Relaxed crystal structures

ThOI2 (C2/m), relaxed in r2SCAN+rVV10:
{"group": "C2/m", "cell": {"a": 19.225, "b": 4.235, "c": 7.023, "beta": 108.57}, "sites": [["Th", "4i", 0.2904, 0, 0.2281], ["O", "4i", 0.762, 0, 0.1158], ["I", "4i", 0.8549, 0, 0.6242], ["I", "4i", 0.4402, 0, 0.1923]]}

Cs2ThI6 (P-3m1), relaxed in r2SCAN+rVV10:
{"group": "P-3m1", "cell": {"a": 8.424, "c": 6.832}, "sites": [["Th", "1a", 0, 0, 0], ["Cs", "2d", "1/3", "2/3", 0.7579], ["I", "6i", 0.1729, 0.8271, 0.2529]]}

BaThI6 (P-31c), relaxed in r2SCAN+rVV10:
{"group": "P-31c", "cell": {"a": 8.224, "c": 13.834}, "sites": [["Th", "2c", "1/3", "2/3", 0.25], ["Ba", "2a", 0, 0, 0.25], ["I", "12i", 0.3398, 0.366, 0.12]]}

SrThI6 (P-31c), relaxed in r2SCAN+rVV10:
{"group": "P-31c", "cell": {"a": 7.899, "c": 13.923}, "sites": [["Th", "2c", "1/3", "2/3", 0.25], ["Sr", "2a", 0, 0, 0.25], ["I", "12i", 0.3362, 0.3515, 0.1209]]}

ThCl2F2 (R-3m), relaxed in r2SCAN+rVV10:
{"group": "R-3m", "cell": {"a": 4.264, "c": 23.637}, "sites": [["Th", "3a", 0, 0, 0], ["F", "6c", 0, 0, 0.3333], ["Cl", "6c", 0, 0, 0.1082]]}
